Relaxed surfaces of SrNbO3 (Pnma)

Miller indices refer to the conventional cell with roughly a = 5.7 Å, b = 8.1 Å, c = 5.7 Å. A slab's termination, or an adsorbate's site, needn't be the most stable one. Unless it was free, the lattice is the bulk crystal's, which may come from another functional.

A (010) slab (8 Nb, 24 O and 8 Sr atoms), relaxed in r2SCAN with the first 20 atoms held:
40
Lattice="5.6864 0 0 0 5.6927 0 0 0 29.6674" pbc="T T F"
O 4.414 4.12 11.741
O 1.571 4.419 11.741
Nb 0 0 11.864
Nb 2.843 2.846 11.864
O 4.115 1.274 11.987
O 1.272 1.573 11.987
Sr 2.778 0.001 13.885
Sr 5.621 2.846 13.885
O 2.862 3.019 13.885
O 0.019 5.52 13.885
O 4.115 1.274 15.783
O 1.272 1.573 15.783
Nb 0 0 15.905
Nb 2.843 2.846 15.905
O 4.414 4.12 16.028
O 1.571 4.419 16.028
O 5.667 0.172 17.926
O 2.824 2.674 17.926
Sr 0.065 2.847 17.926
Sr 2.908 5.692 17.926
O 1.433 1.425 7.822
O 4.276 1.422 7.822
Nb 0.016 0.018 7.924
Nb 2.859 2.828 7.924
O 1.438 4.274 7.953
O 4.282 4.265 7.953
Sr 0.027 2.857 9.721
Sr 2.871 5.683 9.721
O 5.683 0.135 9.86
O 2.84 2.711 9.86
O 4.418 4.11 19.797
O 1.575 4.429 19.797
Nb 5.672 0.007 19.964
Nb 2.829 2.84 19.964
O 4.09 1.256 20.086
O 1.247 1.591 20.086
Sr 5.56 2.945 21.812
Sr 2.717 5.594 21.812
O 2.921 3.095 21.939
O 0.078 5.444 21.939

A (101) slab (12 Nb, 36 O and 12 Sr atoms), relaxed in r2SCAN with the first 20 atoms held:
60
Lattice="8.0826 0 0 0 8.0462 0 0 0 25.7156" pbc="T T F"
O 4.164 2.025 11.723
O 7.96 2.025 11.723
O 2.021 3.928 11.799
O 6.062 7.924 11.826
Nb 0 0.014 11.934
Nb 4.041 0.014 11.934
Nb 0 4.037 11.934
Nb 4.041 4.037 11.934
O 2.021 0.149 12.043
O 6.062 4.145 12.07
O 0.123 6.048 12.146
O 3.918 6.048 12.146
O 4.164 0.227 13.946
O 7.96 0.227 13.946
Sr 6.062 2.073 13.9
O 0.123 3.828 13.946
O 3.918 3.828 13.946
Sr 6.062 6.097 13.901
Sr 2.021 1.982 13.992
Sr 2.021 6.004 13.991
O 2.021 0.016 7.911
O 6.062 4.022 7.911
O 0.001 6.044 7.852
O 4.04 6.044 7.852
O 6.062 0.013 8.029
O 2.021 4.029 8.04
Nb 4.052 4.047 8.013
Nb 8.072 4.047 8.013
Nb 0.017 8.038 8.01
Nb 4.024 8.038 8.01
O 0.004 2.021 8.075
O 4.037 2.021 8.075
Sr 2.021 2.007 9.843
Sr 6.062 2.02 9.794
Sr 2.021 6.01 9.808
Sr 6.062 6.069 9.765
O 4.131 4.203 9.93
O 7.993 4.203 9.93
O 0.088 7.895 9.929
O 3.953 7.895 9.929
O 4.174 6.058 15.702
O 7.95 6.058 15.702
O 2.021 7.982 15.743
O 6.062 3.886 15.76
Nb 4.043 0.012 15.973
Nb 8.08 0.012 15.973
Nb 0.004 4.053 15.973
Nb 4.038 4.053 15.973
O 2.021 4.193 16.091
O 6.062 0.137 16.16
O 0.124 2.032 16.195
O 3.917 2.032 16.195
Sr 6.062 2.297 17.776
Sr 6.062 6.11 17.819
Sr 2.021 1.696 17.875
O 4.298 4.289 17.898
O 7.826 4.289 17.898
Sr 2.021 5.992 17.913
O 0.274 7.812 17.906
O 3.768 7.812 17.906

A (111) slab (12 Nb, 36 O and 12 Sr atoms), relaxed in r2SCAN with the first 26 atoms held:
60
Lattice="8.0462 0 0 -4.0186 9.0285 0 0 0 26.2844" pbc="T T F"
O 2.003 0.237 11.302
Nb -0.009 0.032 11.436
Nb 4.014 0.032 11.436
O -0.218 4.437 11.381
O 4.228 4.657 11.491
O 2.007 8.857 11.57
O 4.149 1.89 12.239
Sr -1.973 6.335 12.378
Sr 2.051 6.335 12.377
O -0.117 1.781 12.457
O 2.003 3.634 12.993
Nb -0.009 3.65 13.237
Nb 4.014 3.65 13.237
O 4.228 8.054 13.182
O -0.218 8.275 13.291
O 6.026 3.666 13.481
O 0.099 5.519 14.016
Sr 1.955 0.966 14.096
Sr 5.977 0.965 14.097
O 3.879 5.411 14.234
O 2.003 7.472 14.903
O 3.801 2.644 14.983
Nb -0.009 7.268 15.038
Nb 4.014 7.268 15.038
O 0.2 2.864 15.093
O -2.021 7.064 15.172
O 5.984 1.781 7.726
O 1.998 1.67 8.006
Nb -0.117 1.887 7.972
Nb 3.959 1.922 7.994
O 0.061 6.812 8.164
O 0.083 3.685 8.678
O 3.97 3.625 8.821
Sr -1.96 8.106 8.865
Sr 2.013 8.07 8.896
O 4.174 0.72 9.53
O -2.033 5.485 9.481
Nb -0.019 5.509 9.503
O -0.193 0.929 9.632
Nb 4.045 5.421 9.666
O 2.023 5.489 9.804
Sr 6.032 2.847 10.516
Sr 1.917 2.864 10.491
O 4.108 7.298 10.483
O -0.113 7.149 10.796
O 0.152 0.158 15.639
O 3.875 0.019 15.938
Sr -1.895 4.579 16.199
Sr 1.936 4.625 16.393
O 6.008 1.753 16.587
Nb 3.939 2.034 16.826
O 0.21 6.426 16.761
O 3.813 6.706 16.857
O 2.027 1.801 17.03
Nb -0.064 1.899 16.981
O 4.147 3.708 17.511
Sr -2.193 8.313 17.516
Sr 1.97 8.31 17.505
O -0.106 3.592 17.655
O -0.122 0.562 18.296

A (010) slab (32 Nb, 96 O and 32 Sr atoms), relaxed in r2SCAN:
160
Lattice="5.6927 0 0 0 22.7454 0 0 0 31.5651" pbc="T T F"
O 0.084 11.731 7.765
O 2.613 14.551 7.845
O 0.215 17.092 7.839
O 2.657 19.77 7.807
Sr 0.092 14.158 7.914
Sr 2.763 17.073 8.016
Sr 0.076 19.789 7.998
Sr 2.834 22.58 7.962
Nb 0.002 11.321 9.505
O 4.215 1.399 9.554
Nb 5.683 0.105 9.684
O 1.423 1.446 9.663
O 4.281 4.28 9.723
O 4.259 7.12 9.667
O 4.282 9.948 9.721
Nb 2.856 14.188 9.698
O 4.319 15.601 9.703
O 4.241 18.44 9.709
O 4.298 21.295 9.657
Nb 2.857 2.935 9.75
O 1.439 4.305 9.835
Nb 5.681 5.74 9.776
O 1.418 7.143 9.777
Nb 2.864 8.529 9.802
O 4.275 12.833 9.764
Nb -0.001 17.044 9.801
Nb 2.857 19.909 9.767
O 1.476 21.376 9.841
O 1.432 9.976 9.857
O 1.37 12.874 9.915
O 1.471 15.692 10.012
O 1.383 18.525 9.969
Sr 0.011 2.881 11.626
Sr 2.848 5.738 11.603
Sr 0.01 8.627 11.593
Sr 2.859 11.419 11.568
O 2.962 2.684 11.699
O 5.584 5.72 11.705
O 2.954 8.481 11.715
O 5.556 11.382 11.748
Sr 5.678 14.147 11.737
O 5.554 22.701 11.737
Sr 2.849 0.01 11.757
O 2.994 14.23 11.783
Sr 2.85 17.047 11.831
O 5.51 17.073 11.815
Sr 0.01 19.948 11.805
O 3.012 19.88 11.805
O 1.252 1.555 13.648
O 1.585 4.396 13.572
O 1.272 7.247 13.647
O 1.571 10.097 13.632
Nb 2.841 2.813 13.718
Nb 0.003 5.678 13.707
Nb 2.843 8.515 13.734
Nb 0.006 11.354 13.722
O 1.277 12.932 13.701
O 1.565 15.771 13.714
O 1.272 18.614 13.723
O 1.579 21.458 13.671
O 4.424 4.083 13.768
O 4.119 6.941 13.831
O 4.426 9.791 13.83
Nb 2.842 14.207 13.795
Nb 5.686 17.039 13.828
Nb 2.848 19.883 13.813
Nb 5.689 22.726 13.761
O 4.106 1.232 13.865
O 4.134 12.648 13.887
O 4.402 15.485 13.915
O 4.428 21.148 13.894
O 4.116 18.315 13.957
Sr 5.68 2.758 15.749
O 2.704 2.853 15.739
O 0.153 5.65 15.722
Sr 2.836 5.606 15.707
Sr 5.691 8.47 15.721
O 2.697 8.561 15.745
Sr 2.84 11.307 15.742
O 0.147 11.364 15.775
Sr 5.68 14.13 15.816
O 2.704 14.225 15.826
O 0.153 17.022 15.843
Sr 5.691 19.843 15.844
O 2.697 19.934 15.82
O 0.147 22.736 15.79
Sr 2.84 22.679 15.823
Sr 2.836 16.978 15.858
O 4.402 4.113 17.65
O 4.116 6.942 17.608
O 4.134 1.275 17.678
Nb 5.686 5.666 17.737
O 4.428 9.775 17.671
O 4.106 12.605 17.7
O 4.119 18.314 17.734
O 4.426 21.164 17.735
Nb 2.842 2.834 17.77
O 1.272 7.242 17.842
Nb 2.848 8.51 17.752
Nb 5.689 11.353 17.804
Nb 2.841 14.185 17.847
O 4.424 15.456 17.797
Nb 2.843 19.888 17.831
Nb 0.006 22.727 17.843
O 1.277 1.56 17.864
O 1.565 4.398 17.851
O 1.579 10.085 17.894
O 1.252 12.928 17.917
Nb 0.003 17.05 17.858
O 1.272 18.619 17.918
O 1.571 21.47 17.934
O 1.585 15.768 17.993
Sr 2.85 5.674 19.734
O 5.51 5.7 19.75
O 5.556 0.01 19.818
Sr 5.678 2.774 19.828
O 2.994 2.857 19.783
O 3.012 8.507 19.76
Sr 0.01 8.575 19.76
O 5.554 11.328 19.828
Sr 2.849 11.383 19.808
O 2.962 14.057 19.866
Sr 0.011 14.253 19.939
O 5.584 17.093 19.86
O 2.954 19.854 19.851
Sr 2.859 0.047 19.997
Sr 2.848 17.11 19.962
Sr 0.01 20 19.972
O 1.37 1.501 21.65
O 1.471 4.319 21.553
O 1.383 7.153 21.596
O 1.476 10.003 21.724
O 1.439 15.677 21.73
O 1.432 21.349 21.708
O 4.275 1.461 21.801
Nb -0.001 5.671 21.764
Nb 2.857 8.536 21.798
Nb 2.857 14.307 21.815
O 4.281 15.652 21.842
Nb 5.681 17.113 21.79
O 1.418 18.516 21.789
Nb 2.864 19.901 21.763
O 4.282 21.321 21.844
Nb 2.856 2.815 21.867
O 4.319 4.228 21.862
O 4.241 7.067 21.857
O 4.298 9.922 21.908
Nb 5.683 11.478 21.881
O 1.423 12.819 21.902
O 4.259 18.492 21.898
O 4.215 12.771 22.011
Nb 0.002 22.694 22.06
Sr 2.763 5.7 23.549
Sr 0.076 8.416 23.568
Sr 2.834 11.207 23.603
Sr 0.092 2.785 23.651
O 2.613 3.178 23.72
O 0.215 5.719 23.726
O 0.084 0.358 23.8
O 2.657 8.397 23.758
